Relaxed structures from a DFT study of these cases:
- I in place of one Si atom in the top plane of the Si-terminated IrSi(011) surface; axes b < a < c
- I in place of one Si atom 1.5 Å below the Si-terminated IrSi(011) surface; axes b < a < c
- I in place of one Si atom 2.7 Å below the Si-terminated IrSi(011) surface; axes b < a < c
- I in place of one Si atom 4.5 Å below the Si-terminated IrSi(011) surface; axes b < a < c

They can include metastable forms, forms that only their symmetry keeps from distorting, and reference structures, such as a clean host or a free molecule. Many lattices were held, and may come from another functional. Learned potentials proposed many of the starting structures, and made any amorphous part.

A slab (1 I, 32 Ir and 31 Si atoms), relaxed in rev-vdW-DF2 with the first 20 atoms held:
64
Lattice="9.0045 0 0 -2.1388 8.7468 0 0 0 24.1" pbc="T T F"
Si 1.628 0.965 5.5
Si 7.384 2.563 5.5
Si 5.061 5.339 5.5
Si 1.812 6.936 5.5
Ir 3.87 0.513 6.288
Ir 8.356 0.492 6.288
Ir 2.784 4.865 6.288
Ir 7.303 4.887 6.288
Ir 0.675 2.987 6.55
Ir 5.194 3.008 6.55
Ir -0.377 7.381 6.55
Ir 4.108 7.36 6.55
Si 6.166 0.937 7.338
Si 2.918 2.535 7.338
Si 0.594 5.311 7.338
Si 6.351 6.908 7.338
Si 2.835 0.018 8.418
Si 8.591 1.615 8.418
Si 6.268 4.391 8.418
Si 3.02 5.989 8.418
Ir -0.482 3.929 9.245
Ir 4.004 3.907 9.242
Ir -1.574 8.282 9.227
Ir 2.951 8.301 9.238
Ir 1.882 2.027 9.461
Ir 6.41 2.06 9.451
Ir 0.839 6.434 9.468
Ir 5.316 6.407 9.457
Si 4.137 1.584 10.239
Si 1.805 4.347 10.235
Si -1.434 5.971 10.248
Si 5.238 8.727 10.236
Si 0.773 0.68 11.341
Si 7.448 3.467 11.339
Si 4.206 5.089 11.337
Si 1.872 7.855 11.343
Ir 0.69 3.014 12.147
Ir 5.166 3.012 12.1
Ir 4.118 7.401 12.143
Ir -0.391 7.37 12.17
Ir 3.068 1.126 12.334
Ir 7.565 1.15 12.323
Ir 1.999 5.531 12.315
Ir 6.519 5.491 12.342
Si 2.968 3.448 13.112
Si 6.405 7.827 13.139
Si 5.296 0.697 13.173
Si -0.256 5.046 13.174
Si -0.383 2.468 14.267
Si 5.449 4.115 14.266
Si 3.053 6.835 14.289
Si -0.106 8.525 14.303
Ir 1.947 2.075 14.907
Ir 5.379 6.471 14.943
Ir 6.381 1.97 15.012
Ir 0.748 6.399 14.973
Ir 8.814 0.21 15.196
Ir 7.625 4.521 15.198
Ir 3.27 4.56 15.157
Ir 4.28 0.133 15.251
Si 4.193 2.481 15.843
Si 4.382 8.43 15.832
Si -1.397 6.88 15.867
I 0.961 4.071 16.574

A slab (1 I, 32 Ir and 31 Si atoms), relaxed in rev-vdW-DF2 with the first 20 atoms held:
64
Lattice="9.0045 0 0 -2.1388 8.7468 0 0 0 24.1" pbc="T T F"
Si 1.628 0.965 5.5
Si 7.384 2.563 5.5
Si 5.061 5.339 5.5
Si 1.812 6.936 5.5
Ir 3.87 0.513 6.288
Ir 8.356 0.492 6.288
Ir 2.784 4.865 6.288
Ir 7.303 4.887 6.288
Ir 0.675 2.987 6.55
Ir 5.194 3.008 6.55
Ir -0.377 7.381 6.55
Ir 4.108 7.36 6.55
Si 6.166 0.937 7.338
Si 2.918 2.535 7.338
Si 0.594 5.311 7.338
Si 6.351 6.908 7.338
Si 2.835 0.018 8.418
Si 8.591 1.615 8.418
Si 6.268 4.391 8.418
Si 3.02 5.989 8.418
Ir -0.494 3.934 9.219
Ir 4.004 3.929 9.239
Ir -1.565 8.288 9.243
Ir 2.948 8.311 9.186
Ir 0.841 6.42 9.42
Ir 1.891 2.051 9.469
Ir 6.425 2.053 9.453
Ir 5.318 6.418 9.457
Si 4.168 1.597 10.22
Si 1.805 4.372 10.313
Si 7.55 5.917 10.264
Si 5.222 8.717 10.299
Si 0.818 0.666 11.332
Si 1.996 7.756 11.312
Si 7.57 3.394 11.37
Si 4.294 4.992 11.375
Ir -0.326 7.306 11.939
Ir 0.767 2.916 12.233
Ir 5.288 2.956 12.168
Ir 4.158 7.275 12.242
Ir 3.19 1.092 12.291
Ir 7.662 1.019 12.434
Ir 6.648 5.414 12.43
Ir 2.079 5.407 12.477
Si 5.386 0.611 13.292
Si 3.097 3.35 13.276
Si -0.152 4.954 13.305
Si 6.382 7.672 13.256
Si -0.117 2.278 14.396
Si 5.712 3.905 14.367
Si 3.329 6.61 14.435
I 0.164 8.244 14.36
Ir 6.656 1.777 15.184
Ir 2.193 1.952 15.217
Ir 5.647 6.224 15.152
Ir 8.982 0.008 15.363
Ir 7.926 4.309 15.382
Ir 3.506 4.369 15.376
Ir 1.113 6.064 15.354
Ir 2.48 8.676 15.488
Si 4.501 2.325 15.974
Si 4.671 8.197 16.038
Si 1.163 3.837 16.056
Si -1.226 6.565 16.255

A slab (1 I, 32 Ir and 31 Si atoms), relaxed in rev-vdW-DF2 with the first 20 atoms held:
64
Lattice="9.0045 0 0 -2.1388 8.7468 0 0 0 24.1" pbc="T T F"
Si 1.628 0.965 5.5
Si 7.384 2.563 5.5
Si 5.061 5.339 5.5
Si 1.812 6.936 5.5
Ir 3.87 0.513 6.288
Ir 8.356 0.492 6.288
Ir 2.784 4.865 6.288
Ir 7.303 4.887 6.288
Ir 0.675 2.987 6.55
Ir 5.194 3.008 6.55
Ir -0.377 7.381 6.55
Ir 4.108 7.36 6.55
Si 6.166 0.937 7.338
Si 2.918 2.535 7.338
Si 0.594 5.311 7.338
Si 6.351 6.908 7.338
Si 2.835 0.018 8.418
Si 8.591 1.615 8.418
Si 6.268 4.391 8.418
Si 3.02 5.989 8.418
Ir 4.003 3.89 9.228
Ir -1.569 8.272 9.246
Ir 2.946 8.31 9.244
Ir -0.493 3.937 9.252
Ir 5.314 6.395 9.438
Ir 1.878 2.002 9.475
Ir 6.412 2.066 9.46
Ir 0.844 6.427 9.484
Si 4.144 1.604 10.239
Si 1.794 4.306 10.196
Si 5.245 8.717 10.191
Si -1.442 5.988 10.284
Si 7.407 3.483 11.341
Si 4.182 5.073 11.315
Si 1.764 7.869 11.338
Si 0.723 0.651 11.389
Ir 4.035 7.43 11.985
Ir 5.136 3.004 12.149
Ir 0.641 2.99 12.161
Ir 1.956 5.529 12.217
Ir -0.459 7.33 12.2
Ir 2.97 1.139 12.25
Ir 7.499 1.138 12.268
Ir 6.411 5.517 12.35
Si 5.196 0.658 13.078
Si 2.943 3.484 13.123
Si -0.312 5.041 13.069
Si 6.372 7.899 13.228
Si -0.427 2.387 14.243
Si 3.195 6.812 14.163
Si 5.457 4.179 14.309
Ir 6.302 1.977 14.825
Ir 0.897 6.349 14.764
Ir 1.91 2.078 14.852
Ir 5.427 6.485 15.035
Ir 4.228 0.03 15.136
Ir 7.73 4.545 15.143
Ir 3.249 4.58 15.227
Si -1.197 7.035 15.444
Ir 8.717 0.243 15.476
Si 4.175 2.43 15.743
Si 0.956 4.143 15.747
Si 4.294 8.456 15.85
I 0.905 1.61 17.455

A slab (1 I, 32 Ir and 31 Si atoms), relaxed in rev-vdW-DF2 with the first 20 atoms held:
64
Lattice="9.0045 0 0 -2.1388 8.7468 0 0 0 24.1" pbc="T T F"
Si 1.628 0.965 5.5
Si 7.384 2.563 5.5
Si 5.061 5.339 5.5
Si 1.812 6.936 5.5
Ir 3.87 0.513 6.288
Ir 8.356 0.492 6.288
Ir 2.784 4.865 6.288
Ir 7.303 4.887 6.288
Ir 0.675 2.987 6.55
Ir 5.194 3.008 6.55
Ir -0.377 7.381 6.55
Ir 4.108 7.36 6.55
Si 6.166 0.937 7.338
Si 2.918 2.535 7.338
Si 0.594 5.311 7.338
Si 6.351 6.908 7.338
Si 2.835 0.018 8.418
Si 8.591 1.615 8.418
Si 6.268 4.391 8.418
Si 3.02 5.989 8.418
Ir -0.498 3.921 9.244
Ir 4.005 3.921 9.229
Ir -1.577 8.291 9.203
Ir 2.937 8.303 9.188
Ir 5.31 6.433 9.436
Ir 1.911 2.018 9.465
Ir 6.395 2.056 9.458
Ir 0.832 6.413 9.474
Si 1.809 4.332 10.232
Si 4.158 1.575 10.265
Si -1.458 5.962 10.329
Si 5.239 8.727 10.304
Si 4.463 4.99 11.308
Si 2.082 7.717 11.334
Si 0.876 0.541 11.364
Si 7.518 3.38 11.363
Ir 0.696 2.905 12.097
Ir -0.261 7.285 12.248
Ir 5.394 2.865 12.297
Ir 2.033 5.488 12.297
Ir 4.26 7.196 12.293
Ir 3.275 0.909 12.368
Ir 7.722 0.954 12.441
Ir 6.663 5.376 12.507
Si 5.477 0.492 13.285
Si -0.116 4.954 13.295
Si 6.574 7.698 13.307
I 3.028 3.313 13.372
Si -0.01 2.271 14.397
Si 5.791 3.959 14.539
Si 3.366 6.593 14.485
Si 0.178 8.29 14.455
Ir 6.678 1.785 15.088
Ir 1.127 6.134 15.179
Ir 5.69 6.262 15.212
Ir 0.097 0.022 15.402
Ir 2.239 1.831 15.415
Ir -0.973 4.308 15.394
Ir 2.414 8.692 15.38
Ir 3.572 4.389 15.673
Si -1.068 6.667 15.973
Si 4.671 8.261 15.963
Si 4.563 2.262 16.112
Si 1.232 3.866 16.13

A slab (1 I, 32 Ir and 31 Si atoms), relaxed in rev-vdW-DF2 with the first 20 atoms held:
64
Lattice="9.0045 0 0 -2.1388 8.7468 0 0 0 24.1" pbc="T T F"
Si 1.628 0.965 5.5
Si 7.384 2.563 5.5
Si 5.061 5.339 5.5
Si 1.812 6.936 5.5
Ir 3.87 0.513 6.288
Ir 8.356 0.492 6.288
Ir 2.784 4.865 6.288
Ir 7.303 4.887 6.288
Ir 0.675 2.987 6.55
Ir 5.194 3.008 6.55
Ir -0.377 7.381 6.55
Ir 4.108 7.36 6.55
Si 6.166 0.937 7.338
Si 2.918 2.535 7.338
Si 0.594 5.311 7.338
Si 6.351 6.908 7.338
Si 2.835 0.018 8.418
Si 8.591 1.615 8.418
Si 6.268 4.391 8.418
Si 3.02 5.989 8.418
Ir -1.596 8.28 9.053
Ir -0.496 3.906 9.243
Ir 4.011 3.935 9.228
Ir 2.9 8.278 9.237
Ir 1.914 2.08 9.407
Ir 6.403 2.022 9.473
Ir 0.803 6.421 9.462
Ir 5.36 6.396 9.488
Si -1.411 5.91 10.338
Si 5.113 8.675 10.327
Si 4.145 1.586 10.378
Si 1.84 4.389 10.352
I 1.047 0.445 11.422
Si 7.678 3.311 11.408
Si 4.432 4.838 11.412
Si 2.127 7.611 11.409
Ir 5.469 2.826 12.318
Ir 4.334 7.162 12.254
Ir 0.844 2.886 12.399
Ir 0.005 7.05 12.444
Ir 7.748 0.917 12.517
Ir 2.289 5.247 12.531
Ir 6.752 5.348 12.489
Ir 3.443 0.906 12.592
Si 3.271 3.245 13.34
Si 5.596 0.434 13.373
Si -0.064 4.835 13.402
Si 6.459 7.509 13.486
Si 5.814 3.863 14.504
Si 3.457 6.568 14.478
Si -0.036 2.2 14.552
Si 0.23 8.235 14.561
Ir 6.724 1.698 15.23
Ir 2.297 1.819 15.168
Ir 1.159 6.08 15.184
Ir 3.577 4.315 15.435
Ir 5.728 6.144 15.353
Ir 2.466 8.615 15.434
Ir -1.993 8.674 15.437
Ir -0.979 4.241 15.499
Si 4.541 2.224 16.008
Si 1.298 3.81 16.025
Si -1.007 6.588 16.056
Si 4.705 8.168 16.08
